Relaxed structures: Pm-3m ScAl3(100) on F-43m GaSb(100)

9 cells of ScAl3(100) on 8 of GaSb(100), with [001] along [001]; the film is strained by −0.1% and −0.1% in the plane and +0.3% along its normal. The learned potential PET-MAD placed the film on the substrate, for up to three pairs of terminations. DFT then relaxed up to 6 Å on each side of the interface, with the rest of the substrate held and the rest of the film rigid, and the same atoms of each slab alone.

The interface (81 Al, 64 Ga, 64 Sb and 27 Sc atoms), relaxed in r2SCAN+rVV10:
236
Lattice="8.6404 8.6404 0 -8.6404 8.6404 0 0 0 48" pbc="T T F"
Ga -4.312 4.32 6.748
Ga -8.632 8.64 6.748
Ga 0.008 8.64 6.748
Ga -4.312 12.96 6.748
Sb -1.821 4.32 6.863
Sb 1.836 4.323 6.867
Sb -6.141 8.64 6.863
Sb -2.484 8.643 6.867
Sb 2.5 8.64 6.863
Sb 6.156 8.643 6.867
Sb -1.82 12.96 6.863
Sb 1.836 12.963 6.867
Ga -2.161 2.16 8.473
Ga 2.159 2.159 8.47
Ga -6.481 6.48 8.473
Ga -2.162 6.48 8.47
Ga 2.159 6.48 8.473
Ga 6.479 6.48 8.47
Ga -2.161 10.801 8.473
Ga 2.159 10.8 8.47
Sb 0 2.151 10.044
Sb -4.32 6.472 10.044
Sb -0.001 6.491 10.044
Sb 4.321 6.472 10.044
Sb -4.321 10.811 10.044
Sb 0 10.792 10.044
Sb 4.319 10.811 10.044
Sb -0.001 15.131 10.044
Ga 0 0 11.563
Ga -4.32 4.32 11.563
Ga 0 4.32 11.563
Ga 4.32 4.32 11.563
Ga -4.32 8.64 11.563
Ga 0 8.64 11.563
Ga 4.32 8.64 11.563
Ga 0 12.961 11.563
Sb -2.16 4.32 13.091
Sb 2.16 4.32 13.091
Sb -6.48 8.64 13.091
Sb -2.16 8.64 13.091
Sb 2.16 8.64 13.091
Sb 6.48 8.64 13.091
Sb -2.16 12.961 13.091
Sb 2.16 12.961 13.091
Ga -2.16 2.16 14.618
Ga 2.16 2.16 14.618
Ga -6.48 6.48 14.618
Ga -2.16 6.48 14.618
Ga 2.16 6.48 14.618
Ga 6.48 6.48 14.618
Ga -2.16 10.8 14.618
Ga 2.16 10.8 14.618
Sb 0 2.16 16.145
Sb -4.32 6.48 16.145
Sb 0 6.48 16.145
Sb 4.32 6.48 16.145
Sb -4.32 10.8 16.145
Sb 0 10.801 16.145
Sb 4.32 10.801 16.145
Sb 0 15.121 16.145
Ga 0 0 17.673
Ga -4.32 4.32 17.673
Ga 0 4.32 17.673
Ga 4.32 4.32 17.673
Ga -4.32 8.64 17.673
Ga 0 8.64 17.673
Ga 4.32 8.64 17.673
Ga 0 12.961 17.673
Sb -2.16 4.32 19.2
Sb 2.16 4.32 19.2
Sb -6.48 8.64 19.2
Sb -2.16 8.64 19.2
Sb 2.16 8.64 19.2
Sb 6.48 8.64 19.2
Sb -2.16 12.961 19.2
Sb 2.16 12.961 19.2
Ga -2.16 2.16 20.728
Ga 2.16 2.16 20.728
Ga -6.48 6.48 20.728
Ga -2.16 6.48 20.728
Ga 2.16 6.48 20.728
Ga 6.48 6.48 20.728
Ga -2.16 10.8 20.728
Ga 2.16 10.8 20.728
Sb 0 2.16 22.255
Sb -4.32 6.48 22.255
Sb 0 6.48 22.255
Sb 4.32 6.48 22.255
Sb -4.32 10.8 22.255
Sb 0 10.801 22.255
Sb 4.32 10.801 22.255
Sb 0 15.121 22.255
Ga 0 0 23.783
Ga -4.32 4.32 23.783
Ga 0 4.32 23.783
Ga 4.32 4.32 23.783
Ga -4.32 8.64 23.783
Ga 0 8.64 23.783
Ga 4.32 8.64 23.783
Ga 0 12.961 23.783
Sb -2.155 4.405 25.231
Sb 2.119 4.318 25.284
Sb -6.454 8.622 25.294
Sb 2.196 8.582 25.336
Sb -2.195 8.659 25.331
Sb 2.16 12.91 25.3
Sb -2.164 13.043 25.31
Sb 6.486 8.819 25.392
Ga 6.488 6.614 26.838
Ga -6.299 10.822 26.816
Ga -2.086 10.856 26.829
Ga 2.111 15.074 26.82
Ga -2.069 2.417 26.934
Ga 2.12 6.407 26.889
Ga -2.139 6.482 26.856
Ga 2.155 10.757 26.867
Sb 0.054 9.934 28.236
Sb -4.322 6.316 28.411
Sb 4.303 6.338 28.445
Sb -4.184 11.535 28.428
Sb 4.269 11.509 28.396
Sb -0.044 14.778 28.408
Sb -0.039 6.056 28.484
Sb -7.489 9.431 28.838
Ga -0.769 3.175 28.888
Ga -0.925 12.271 29.026
Ga -4.637 8.897 29.084
Ga 4.381 8.94 29.189
Sc 2.986 13.338 30.729
Sc -2.946 13.344 30.777
Sc 5.818 10.544 30.939
Sc 0.006 16.296 30.932
Sc 2.858 7.529 30.983
Sc -2.915 7.586 30.952
Al 2.868 10.396 31.029
Sc -5.7 10.521 31.016
Al 0.059 1.912 31.126
Al -2.801 4.729 31.105
Sc 0.011 4.742 31.05
Al -0.017 7.634 31.083
Al 5.789 7.667 31.101
Al -2.813 10.447 31.068
Sc 0.008 10.521 31.067
Al 2.843 4.718 31.165
Al -5.753 7.628 31.194
Al 0.045 13.362 31.16
Al -4.3 6.153 33.016
Al -1.436 6.191 33.048
Al 4.347 6.171 33.013
Al 1.475 9.048 33.043
Al 4.337 9.058 33.04
Al 7.205 9.065 33.026
Al -4.279 11.938 33.033
Al -1.443 11.945 33.048
Al 1.501 11.941 33.02
Al 4.329 11.92 32.991
Al -1.436 14.804 32.979
Al 1.467 14.797 33.008
Al -1.438 3.314 33.084
Al 1.464 3.29 33.075
Al 1.44 6.18 33.064
Al -1.443 9.049 33.058
Al -7.164 9.054 33.056
Al -4.287 9.052 33.086
Al 0.019 1.853 35.117
Al -2.865 4.729 35.101
Sc 0.019 4.735 35.119
Al 2.909 4.734 35.11
Al -5.737 7.612 35.1
Sc -2.862 7.609 35.117
Al 0.018 7.615 35.108
Sc 2.903 7.615 35.109
Al 5.776 7.619 35.101
Sc -5.736 10.492 35.123
Al -2.855 10.497 35.113
Sc 0.033 10.492 35.107
Al 2.909 10.495 35.102
Sc 5.78 10.49 35.109
Sc -2.853 13.386 35.104
Al 0.023 13.37 35.084
Sc 2.902 13.371 35.092
Sc 0.015 16.251 35.09
Al -1.418 3.295 37.164
Al 1.463 3.292 37.164
Al -4.298 6.176 37.164
Al -1.417 6.172 37.164
Al 1.462 6.176 37.164
Al 4.343 6.172 37.164
Al -7.178 9.056 37.164
Al -4.298 9.053 37.164
Al -1.418 9.056 37.164
Al 1.463 9.053 37.164
Al 4.342 9.056 37.164
Al 7.223 9.053 37.164
Al -4.298 11.936 37.164
Al -1.417 11.933 37.164
Al 1.462 11.936 37.164
Al 4.343 11.933 37.164
Al -1.418 14.816 37.164
Al 1.463 14.813 37.164
Sc 0.02 4.732 39.195
Sc -2.86 7.612 39.195
Sc 2.9 7.613 39.195
Sc -5.74 10.493 39.195
Sc 0.02 10.493 39.195
Sc 5.78 10.493 39.195
Sc -2.86 13.373 39.195
Sc 2.9 13.373 39.195
Sc 0.02 16.253 39.195
Al 0.022 1.853 39.254
Al -2.858 4.733 39.254
Al 2.902 4.733 39.254
Al -5.739 7.613 39.254
Al 0.022 7.613 39.254
Al 5.782 7.613 39.254
Al -2.858 10.493 39.254
Al 2.902 10.493 39.254
Al 0.022 13.374 39.254
Al -1.418 3.294 41.296
Al 1.463 3.296 41.3
Al -4.298 6.174 41.296
Al -1.417 6.176 41.3
Al 1.462 6.174 41.296
Al 4.343 6.176 41.3
Al -7.178 9.054 41.296
Al -4.297 9.056 41.3
Al -1.418 9.054 41.296
Al 1.463 9.056 41.3
Al 4.342 9.054 41.296
Al 7.223 9.056 41.3
Al -4.298 11.934 41.296
Al -1.417 11.937 41.3
Al 1.462 11.934 41.296
Al 4.343 11.937 41.3
Al -1.418 14.815 41.296
Al 1.463 14.817 41.3

The strained slab of Pm-3m ScAl3(100) alone (81 Al and 27 Sc atoms), relaxed in r2SCAN+rVV10:
108
Lattice="8.6404 8.6404 0 -8.6404 8.6404 0 0 0 24" pbc="T T F"
Sc 0.015 4.748 6.835
Sc -2.865 7.629 6.835
Sc 2.895 7.629 6.835
Sc -5.745 10.509 6.835
Sc 0.015 10.509 6.835
Sc 5.775 10.509 6.835
Sc -2.865 13.389 6.835
Sc 2.895 13.389 6.835
Sc 0.015 16.269 6.835
Al 0.015 1.869 6.938
Al -2.866 4.749 6.938
Al 2.895 4.749 6.938
Al -5.745 7.629 6.938
Al 0.015 7.629 6.938
Al 5.775 7.629 6.938
Al -2.865 10.509 6.938
Al 2.895 10.509 6.938
Al 0.015 13.389 6.938
Al -1.425 3.308 8.88
Al 1.455 3.308 8.88
Al -4.305 6.189 8.88
Al -1.425 6.188 8.88
Al 1.455 6.189 8.88
Al 4.335 6.188 8.88
Al -7.185 9.069 8.88
Al -4.305 9.068 8.88
Al -1.425 9.069 8.88
Al 1.455 9.069 8.88
Al 4.335 9.069 8.88
Al 7.216 9.069 8.88
Al -4.305 11.949 8.88
Al -1.425 11.949 8.88
Al 1.455 11.949 8.88
Al 4.336 11.949 8.88
Al -1.425 14.829 8.88
Al 1.455 14.829 8.88
Sc 0.015 4.748 10.95
Sc -2.865 7.628 10.95
Sc 2.896 7.628 10.95
Sc -5.745 10.508 10.95
Sc 0.015 10.508 10.95
Sc 5.776 10.508 10.95
Sc -2.865 13.388 10.95
Sc 2.895 13.388 10.95
Sc 0.016 16.268 10.95
Al 0.015 1.868 10.958
Al -2.865 4.748 10.958
Al 2.895 4.748 10.958
Al -5.745 7.628 10.958
Al 0.015 7.628 10.958
Al 5.776 7.628 10.958
Al -2.865 10.508 10.958
Al 2.895 10.508 10.958
Al 0.015 13.389 10.958
Al -1.425 3.309 13.006
Al 1.456 3.306 13.006
Al -4.305 6.189 13.006
Al -1.424 6.186 13.006
Al 1.455 6.189 13.006
Al 4.336 6.186 13.006
Al -7.185 9.069 13.006
Al -4.304 9.066 13.006
Al -1.425 9.069 13.006
Al 1.456 9.066 13.006
Al 4.335 9.069 13.006
Al 7.216 9.066 13.006
Al -4.305 11.95 13.006
Al -1.424 11.947 13.006
Al 1.455 11.95 13.006
Al 4.336 11.947 13.006
Al -1.425 14.83 13.006
Al 1.456 14.827 13.006
Sc 0.013 4.746 15.037
Sc -2.867 7.626 15.037
Sc 2.893 7.626 15.037
Sc -5.747 10.507 15.037
Sc 0.013 10.507 15.037
Sc 5.774 10.507 15.037
Sc -2.867 13.387 15.037
Sc 2.893 13.387 15.037
Sc 0.013 16.267 15.037
Al 0.015 1.867 15.096
Al -2.865 4.747 15.096
Al 2.895 4.747 15.096
Al -5.746 7.627 15.096
Al 0.015 7.627 15.096
Al 5.775 7.627 15.096
Al -2.865 10.507 15.096
Al 2.895 10.507 15.096
Al 0.015 13.387 15.096
Al -1.425 3.308 17.138
Al 1.456 3.31 17.142
Al -4.305 6.188 17.138
Al -1.424 6.19 17.142
Al 1.455 6.188 17.138
Al 4.336 6.19 17.142
Al -7.185 9.068 17.138
Al -4.304 9.07 17.142
Al -1.425 9.068 17.138
Al 1.456 9.07 17.142
Al 4.335 9.068 17.138
Al 7.216 9.07 17.142
Al -4.305 11.948 17.138
Al 1.455 11.948 17.138
Al -1.424 11.95 17.142
Al 4.336 11.95 17.142
Al -1.425 14.829 17.138
Al 1.456 14.831 17.142

The interface (81 Al, 64 Ga, 64 Sb and 27 Sc atoms), relaxed in r2SCAN+rVV10:
236
Lattice="8.6404 8.6404 0 -8.6404 8.6404 0 0 0 48" pbc="T T F"
Ga -4.312 4.32 6.767
Ga -8.632 8.64 6.767
Ga 0.008 8.64 6.767
Ga -4.312 12.96 6.767
Sb -1.821 4.32 6.882
Sb 1.836 4.323 6.886
Sb -6.141 8.64 6.882
Sb -2.484 8.643 6.886
Sb 2.5 8.64 6.882
Sb 6.156 8.643 6.886
Sb -1.82 12.96 6.882
Sb 1.836 12.963 6.886
Ga -2.161 2.16 8.492
Ga 2.159 2.159 8.489
Ga -6.481 6.48 8.492
Ga -2.162 6.48 8.489
Ga 2.159 6.48 8.492
Ga 6.479 6.48 8.489
Ga -2.161 10.801 8.492
Ga 2.159 10.8 8.489
Sb 0 2.151 10.063
Sb -4.32 6.472 10.063
Sb -0.001 6.491 10.063
Sb 4.321 6.472 10.063
Sb -4.321 10.811 10.063
Sb 0 10.792 10.063
Sb 4.319 10.811 10.063
Sb -0.001 15.131 10.063
Ga 0 0 11.582
Ga -4.32 4.32 11.582
Ga 0 4.32 11.582
Ga 4.32 4.32 11.582
Ga -4.32 8.64 11.582
Ga 0 8.64 11.582
Ga 4.32 8.64 11.582
Ga 0 12.961 11.582
Sb -2.16 4.32 13.109
Sb 2.16 4.32 13.109
Sb -6.48 8.64 13.109
Sb -2.16 8.64 13.109
Sb 2.16 8.64 13.109
Sb 6.48 8.64 13.109
Sb -2.16 12.961 13.109
Sb 2.16 12.961 13.109
Ga -2.16 2.16 14.637
Ga 2.16 2.16 14.637
Ga -6.48 6.48 14.637
Ga -2.16 6.48 14.637
Ga 2.16 6.48 14.637
Ga 6.48 6.48 14.637
Ga -2.16 10.8 14.637
Ga 2.16 10.8 14.637
Sb 0 2.16 16.164
Sb -4.32 6.48 16.164
Sb 0 6.48 16.164
Sb 4.32 6.48 16.164
Sb -4.32 10.8 16.164
Sb 0 10.801 16.164
Sb 4.32 10.801 16.164
Sb 0 15.121 16.164
Ga 0 0 17.692
Ga -4.32 4.32 17.692
Ga 0 4.32 17.692
Ga 4.32 4.32 17.692
Ga -4.32 8.64 17.692
Ga 0 8.64 17.692
Ga 4.32 8.64 17.692
Ga 0 12.961 17.692
Sb -2.16 4.32 19.219
Sb 2.16 4.32 19.219
Sb -6.48 8.64 19.219
Sb -2.16 8.64 19.219
Sb 2.16 8.64 19.219
Sb 6.48 8.64 19.219
Sb -2.16 12.961 19.219
Sb 2.16 12.961 19.219
Ga -2.16 2.16 20.747
Ga 2.16 2.16 20.747
Ga -6.48 6.48 20.747
Ga -2.16 6.48 20.747
Ga 2.16 6.48 20.747
Ga 6.48 6.48 20.747
Ga -2.16 10.8 20.747
Ga 2.16 10.8 20.747
Sb 0 2.16 22.274
Sb -4.32 6.48 22.274
Sb 0 6.48 22.274
Sb 4.32 6.48 22.274
Sb -4.32 10.8 22.274
Sb 0 10.801 22.274
Sb 4.32 10.801 22.274
Sb 0 15.121 22.274
Ga 0 0 23.801
Ga -4.32 4.32 23.801
Ga 0 4.32 23.801
Ga 4.32 4.32 23.801
Ga -4.32 8.64 23.801
Ga 0 8.64 23.801
Ga 4.32 8.64 23.801
Ga 0 12.961 23.801
Sb 2.142 4.245 25.343
Sb -2.148 4.319 25.297
Sb 6.473 8.621 25.304
Sb -6.446 8.675 25.333
Sb -2.175 8.684 25.323
Sb 2.178 8.713 25.343
Sb -2.143 12.896 25.32
Sb 2.121 12.933 25.318
Ga 2.164 6.478 26.746
Ga -6.478 6.478 26.78
Ga -2.189 6.497 26.78
Ga 6.475 10.793 26.798
Ga -2.123 15.075 26.786
Ga -6.512 10.767 27.016
Ga -2.159 10.79 26.967
Ga 2.175 10.847 26.987
Sb 4.353 6.064 28.248
Sb -4.3 5.955 28.3
Sb -0.029 6.848 28.251
Sb -0.008 15.562 28.323
Sb 4.422 10.945 28.447
Sb -0.138 1.987 28.483
Sb -0.026 10.684 28.631
Sb -4.288 10.841 28.641
Ga 0.764 4.514 29.185
Ga 3.673 8.417 29.191
Ga -5.096 8.224 29.453
Ga 0.843 13.29 29.459
Al -3.493 6.444 30.95
Al -0.719 0.748 30.989
Al -0.639 6.405 30.953
Al 5.032 6.411 30.954
Al -0.641 9.237 30.989
Al -3.348 9.314 31.033
Al 5.096 12.05 30.981
Al -3.607 12.228 31.001
Al -0.901 12.153 31.028
Al -0.777 15.016 30.966
Al -0.717 3.543 31.108
Al 2.201 3.6 31.062
Al 2.195 6.408 31.078
Al 2.194 9.223 31.063
Al 5.118 9.27 31.143
Al -6.589 9.377 31.079
Al 2.321 12.075 31.078
Al 2.199 15.048 31.074
Al -4.985 10.733 33.015
Al 0.732 10.725 33.016
Al 3.621 13.61 33.007
Al 0.765 16.485 33.016
Sc 0.758 2.107 33.138
Sc -2.149 5.005 33.065
Al 0.748 4.968 33.077
Sc 3.639 4.976 33.107
Sc 0.747 7.844 33.104
Sc 6.536 7.808 33.087
Sc -4.967 7.868 33.056
Al -2.104 7.855 33.117
Al 3.641 7.854 33.082
Sc -2.125 10.728 33.111
Al 6.515 10.727 33.071
Al -2.153 13.602 33.122
Sc 0.71 13.591 33.057
Sc 3.631 10.712 33.151
Al -0.692 3.546 35.147
Al 2.191 3.54 35.143
Al -3.57 6.42 35.126
Al -0.691 6.41 35.139
Al 2.193 6.409 35.14
Al 5.074 6.407 35.144
Al -6.439 9.279 35.133
Al -3.569 9.287 35.144
Al -0.692 9.286 35.144
Al 2.195 9.277 35.146
Al 7.959 9.277 35.133
Al -3.562 12.17 35.144
Al -0.684 12.169 35.145
Al 2.186 12.179 35.134
Al 5.07 12.181 35.131
Al -0.684 15.036 35.132
Al 2.193 15.049 35.112
Al 5.08 9.273 35.155
Sc 0.753 2.088 37.188
Sc -2.127 4.969 37.188
Al 0.755 4.968 37.193
Sc 3.633 4.969 37.188
Sc -5.008 7.849 37.188
Al -2.126 7.849 37.193
Sc 0.753 7.849 37.188
Al 3.635 7.849 37.193
Sc 6.513 7.849 37.188
Al -5.006 10.729 37.193
Sc -2.127 10.729 37.188
Al 0.755 10.729 37.193
Sc 3.633 10.729 37.188
Al 6.515 10.729 37.193
Al -2.126 13.609 37.193
Sc 0.753 13.609 37.188
Al 3.635 13.609 37.193
Al 0.755 16.489 37.193
Al -0.684 3.534 39.262
Al 2.193 3.534 39.262
Al -3.564 6.414 39.262
Al -0.687 6.414 39.262
Al 2.196 6.414 39.262
Al 5.073 6.414 39.262
Al -6.445 9.294 39.262
Al -3.567 9.294 39.262
Al -0.684 9.294 39.262
Al 2.193 9.294 39.262
Al 5.076 9.294 39.262
Al 7.954 9.294 39.262
Al -3.564 12.175 39.262
Al -0.687 12.175 39.262
Al 2.196 12.175 39.262
Al 5.073 12.175 39.262
Al -0.684 15.055 39.262
Al 2.193 15.055 39.262
Sc 0.751 2.093 41.273
Sc -2.129 4.973 41.273
Al 0.753 4.975 41.295
Sc 3.631 4.973 41.273
Sc -5.009 7.853 41.273
Al -2.128 7.855 41.295
Sc 0.751 7.853 41.273
Al 3.633 7.855 41.295
Sc 6.511 7.853 41.273
Al -5.008 10.735 41.295
Sc -2.129 10.733 41.273
Al 0.753 10.735 41.295
Sc 3.631 10.733 41.273
Al 6.513 10.735 41.295
Al -2.127 13.615 41.295
Sc 0.751 13.613 41.273
Al 3.633 13.615 41.295
Al 0.753 16.495 41.295

The strained slab of Pm-3m ScAl3(100) alone (81 Al and 27 Sc atoms), relaxed in r2SCAN+rVV10:
108
Lattice="8.6404 8.6404 0 -8.6404 8.6404 0 0 0 24" pbc="T T F"
Al -0.683 3.52 6.87
Al 2.196 3.521 6.871
Al -3.563 6.4 6.87
Al -0.683 6.401 6.871
Al 2.197 6.401 6.87
Al 5.077 6.401 6.871
Al -6.444 9.281 6.87
Al -3.564 9.281 6.871
Al -0.683 9.281 6.87
Al 2.197 9.281 6.871
Al 5.077 9.281 6.87
Al 7.957 9.281 6.871
Al -3.563 12.161 6.87
Al -0.683 12.161 6.871
Al 2.197 12.161 6.87
Al 5.077 12.161 6.871
Al -0.683 15.041 6.87
Al 2.197 15.041 6.871
Al 0.757 4.96 8.905
Al -2.123 7.84 8.905
Al 3.637 7.84 8.905
Al -5.003 10.721 8.905
Al 0.757 10.721 8.905
Al 6.517 10.721 8.905
Al -2.123 13.601 8.905
Al 3.637 13.601 8.905
Al 0.757 16.481 8.905
Sc 0.757 2.08 8.954
Sc -2.123 4.96 8.954
Sc 3.637 4.96 8.954
Sc -5.003 7.84 8.954
Sc 0.757 7.841 8.954
Sc 6.517 7.841 8.954
Sc -2.123 10.721 8.954
Sc 3.637 10.721 8.954
Sc 0.757 13.601 8.954
Al -0.683 3.52 10.984
Al 2.197 3.52 10.984
Al -3.563 6.4 10.984
Al -0.683 6.4 10.984
Al 2.197 6.4 10.984
Al 5.077 6.4 10.984
Al -6.443 9.28 10.984
Al -3.563 9.28 10.984
Al -0.683 9.28 10.984
Al 2.197 9.28 10.984
Al 5.077 9.281 10.984
Al 7.957 9.28 10.984
Al -3.563 12.161 10.984
Al -0.683 12.161 10.984
Al 2.197 12.161 10.984
Al 5.077 12.161 10.984
Al -0.683 15.041 10.984
Al 2.197 15.041 10.984
Sc 0.757 2.08 13.035
Sc -2.123 4.96 13.035
Al 0.759 4.96 13.041
Sc 3.637 4.96 13.035
Sc -5.003 7.84 13.035
Al -2.121 7.84 13.041
Sc 0.757 7.84 13.035
Al 3.639 7.84 13.041
Sc 6.517 7.84 13.035
Al -5.001 10.72 13.041
Sc -2.123 10.72 13.035
Al 0.759 10.72 13.041
Sc 3.637 10.72 13.035
Al 6.519 10.72 13.041
Al -2.121 13.6 13.041
Sc 0.757 13.601 13.035
Al 3.639 13.6 13.041
Al 0.759 16.48 13.041
Al -0.68 3.526 15.11
Al 2.197 3.526 15.109
Al -3.56 6.406 15.11
Al -0.683 6.406 15.109
Al 2.2 6.406 15.11
Al 5.078 6.406 15.109
Al -6.44 9.286 15.11
Al -3.563 9.286 15.109
Al -0.68 9.286 15.11
Al 2.197 9.286 15.109
Al 5.08 9.286 15.11
Al 7.958 9.286 15.109
Al -3.56 12.166 15.11
Al -0.683 12.166 15.109
Al 2.2 12.166 15.11
Al 5.078 12.166 15.109
Al -0.68 15.046 15.11
Al 2.197 15.046 15.109
Sc 0.755 2.084 17.12
Sc -2.125 4.965 17.12
Al 0.757 4.966 17.143
Sc 3.635 4.965 17.12
Sc -5.005 7.845 17.12
Al -2.123 7.846 17.143
Sc 0.755 7.845 17.12
Al 3.637 7.846 17.143
Sc 6.516 7.845 17.12
Al -5.003 10.726 17.143
Sc -2.125 10.725 17.12
Al 0.757 10.726 17.143
Sc 3.635 10.725 17.12
Al 6.517 10.726 17.143
Al -2.123 13.607 17.143
Sc 0.755 13.605 17.12
Al 3.637 13.607 17.143
Al 0.757 16.487 17.143

The interface (81 Al, 64 Ga, 64 Sb and 27 Sc atoms), relaxed in r2SCAN+rVV10:
236
Lattice="8.6404 8.6404 0 -8.6404 8.6404 0 0 0 50.4" pbc="T T F"
Sb 2.071 4.321 7.166
Sb -2.249 8.641 7.166
Sb 6.391 8.641 7.166
Sb 2.071 12.961 7.166
Ga 2.164 2.728 9.152
Ga 2.168 5.904 9.154
Ga -2.156 7.048 9.152
Ga 6.484 7.048 9.152
Ga -2.153 10.225 9.154
Ga 6.488 10.225 9.154
Ga 2.164 11.368 9.152
Ga 2.168 14.545 9.154
Sb 0.003 2.159 10.575
Sb -4.317 6.479 10.575
Sb 0.004 6.491 10.571
Sb 4.323 6.479 10.575
Sb -4.316 10.811 10.571
Sb 0.003 10.799 10.575
Sb 4.325 10.811 10.571
Sb 0.005 15.131 10.571
Ga -4.298 4.324 12.127
Ga -0.023 4.326 12.116
Ga -8.618 8.645 12.127
Ga -4.343 8.646 12.116
Ga 0.022 8.645 12.127
Ga 4.297 8.646 12.116
Ga -4.298 12.965 12.127
Ga -0.023 12.966 12.116
Sb -2.16 4.32 13.655
Sb 2.16 4.32 13.655
Sb -6.48 8.64 13.655
Sb -2.16 8.64 13.655
Sb 2.16 8.64 13.655
Sb 6.48 8.64 13.655
Sb -2.16 12.961 13.655
Sb 2.16 12.961 13.655
Ga -2.16 2.16 15.183
Ga 2.16 2.16 15.183
Ga -6.48 6.48 15.183
Ga -2.16 6.48 15.183
Ga 2.16 6.48 15.183
Ga 6.48 6.48 15.183
Ga -2.16 10.8 15.183
Ga 2.16 10.8 15.183
Sb 0 2.16 16.71
Sb -4.32 6.48 16.71
Sb 0 6.48 16.71
Sb 4.32 6.48 16.71
Sb -4.32 10.8 16.71
Sb 0 10.801 16.71
Sb 4.32 10.801 16.71
Sb 0 15.121 16.71
Ga 0 0 18.238
Ga -4.32 4.32 18.238
Ga 0 4.32 18.238
Ga 4.32 4.32 18.238
Ga -4.32 8.64 18.238
Ga 0 8.64 18.238
Ga 4.32 8.64 18.238
Ga 0 12.961 18.238
Sb -2.16 4.32 19.765
Sb 2.16 4.32 19.765
Sb -6.48 8.64 19.765
Sb -2.16 8.64 19.765
Sb 2.16 8.64 19.765
Sb 6.48 8.64 19.765
Sb -2.16 12.961 19.765
Sb 2.16 12.961 19.765
Ga -2.16 2.16 21.293
Ga 2.16 2.16 21.293
Ga -6.48 6.48 21.293
Ga -2.16 6.48 21.293
Ga 2.16 6.48 21.293
Ga 6.48 6.48 21.293
Ga -2.16 10.8 21.293
Ga 2.16 10.8 21.293
Sb 0 2.16 22.82
Sb -4.32 6.48 22.82
Sb 0 6.48 22.82
Sb 4.32 6.48 22.82
Sb -4.32 10.8 22.82
Sb 0 10.801 22.82
Sb 4.32 10.801 22.82
Sb 0 15.121 22.82
Ga 0 0 24.347
Ga -4.32 4.32 24.347
Ga 0 4.32 24.347
Ga 4.32 4.32 24.347
Ga -4.32 8.64 24.347
Ga 0 8.64 24.347
Ga 4.32 8.64 24.347
Ga 0 12.961 24.347
Sb -2.16 4.32 25.875
Sb 2.16 4.32 25.875
Sb -6.48 8.64 25.875
Sb -2.16 8.64 25.875
Sb 2.16 8.64 25.875
Sb 6.48 8.64 25.875
Sb -2.16 12.961 25.875
Sb 2.16 12.961 25.875
Ga 2.092 2.134 27.426
Ga -2.111 6.451 27.417
Ga 2.121 6.514 27.414
Ga -2.212 10.813 27.374
Ga 2.2 10.761 27.445
Ga 6.35 10.815 27.354
Ga -2.049 15.12 27.36
Ga -6.345 6.524 27.452
Sb 4.379 6.659 28.79
Sb -0.207 1.811 28.897
Sb -4.368 10.707 28.915
Sb -0.041 10.687 28.852
Sb 0.095 15.085 28.9
Sb -4.151 6.538 29.083
Sb -0.024 6.459 29.145
Sb 4.371 10.786 29.088
Ga 4.045 4.384 30.13
Ga 0.541 12.807 30.329
Sb -0.857 3.995 30.586
Ga -3.882 4.327 30.649
Ga 7.872 8.379 30.662
Ga 5.095 8.577 30.672
Ga -3.516 8.726 30.696
Ga -0.778 8.748 30.693
Sb -6.476 8.729 30.947
Sb 2.109 8.767 30.881
Sb -2.118 13.284 31.139
Ga 2.182 5.738 31.19
Sc -2.17 10.238 32.837
Sc 0.652 1.613 32.873
Sc -4.989 7.258 32.909
Sc 0.672 7.311 32.95
Sc 6.476 7.258 32.884
Al 0.719 10.225 32.941
Sc 3.632 10.187 32.879
Sc -2.206 4.42 33.016
Sc 3.692 4.423 33.031
Al -2.171 7.299 33.028
Al 3.601 7.304 32.989
Al -5.073 10.173 32.958
Al 6.459 10.206 33.008
Sc 0.6 13.081 33.029
Al 0.738 15.97 32.975
Al 0.721 4.473 33.068
Al 3.553 13.052 33.071
Al -2.177 13.058 33.648
Al -0.75 2.98 35.005
Al 2.137 2.963 34.992
Al -3.613 5.869 35.011
Al -0.736 5.884 35.006
Al 2.156 5.9 35.037
Al -3.612 8.729 34.984
Al -0.737 8.742 34.993
Al -6.49 8.758 34.988
Al 2.146 8.761 35.003
Al 5.028 8.764 34.993
Al 7.918 8.779 34.978
Al 2.151 11.591 34.984
Al 5.02 11.615 35.002
Al 2.154 14.546 34.994
Al 4.976 5.972 35.1
Al -3.671 11.518 35.085
Al -0.668 11.519 35.081
Al -0.676 14.617 35.087
Sc 0.708 1.556 37.082
Sc -2.171 4.432 37.076
Al 0.703 4.433 37.071
Sc 3.572 4.42 37.092
Sc -5.05 7.306 37.085
Al -2.171 7.308 37.087
Sc 0.708 7.315 37.091
Al 3.581 7.328 37.103
Sc 6.476 7.342 37.098
Al -5.067 10.165 37.103
Sc -2.174 10.164 37.101
Al 0.718 10.176 37.106
Sc 3.588 10.193 37.083
Al 6.47 10.2 37.082
Al -2.169 13.069 37.061
Sc 0.733 13.075 37.073
Al 3.598 13.071 37.067
Al 0.726 15.973 37.099
Al -0.73 2.99 39.144
Al 2.15 2.993 39.143
Al -3.61 5.87 39.144
Al -0.731 5.873 39.143
Al 2.15 5.87 39.144
Al 5.03 5.873 39.143
Al -6.49 8.75 39.144
Al -3.611 8.753 39.143
Al -0.73 8.75 39.144
Al 2.15 8.753 39.143
Al 5.03 8.75 39.144
Al 7.91 8.753 39.143
Al -3.61 11.63 39.144
Al -0.731 11.633 39.143
Al 2.15 11.63 39.144
Al 5.03 11.633 39.143
Al -0.73 14.51 39.144
Al 2.15 14.513 39.143
Sc 0.708 1.55 41.174
Sc -2.173 4.43 41.174
Al 0.709 4.431 41.234
Sc 3.588 4.43 41.174
Sc -5.053 7.31 41.174
Al -2.171 7.311 41.234
Sc 0.708 7.31 41.174
Al 3.589 7.311 41.234
Sc 6.468 7.31 41.174
Al -5.051 10.191 41.234
Sc -2.172 10.19 41.174
Al 0.709 10.191 41.234
Sc 3.588 10.19 41.174
Al 6.469 10.191 41.234
Al -2.171 13.071 41.234
Sc 0.708 13.07 41.174
Al 3.589 13.071 41.234
Al 0.709 15.951 41.234
Al -0.73 2.994 43.279
Al 2.15 2.991 43.275
Al -3.61 5.874 43.279
Al -0.731 5.872 43.275
Al 2.15 5.874 43.279
Al 5.03 5.872 43.275
Al -6.49 8.754 43.279
Al -3.611 8.752 43.275
Al -0.73 8.754 43.279
Al 2.15 8.752 43.275
Al 5.03 8.754 43.279
Al 7.91 8.752 43.275
Al -3.61 11.634 43.279
Al -0.731 11.632 43.275
Al 2.15 11.634 43.279
Al 5.03 11.632 43.275
Al -0.73 14.514 43.279
Al 2.15 14.512 43.275
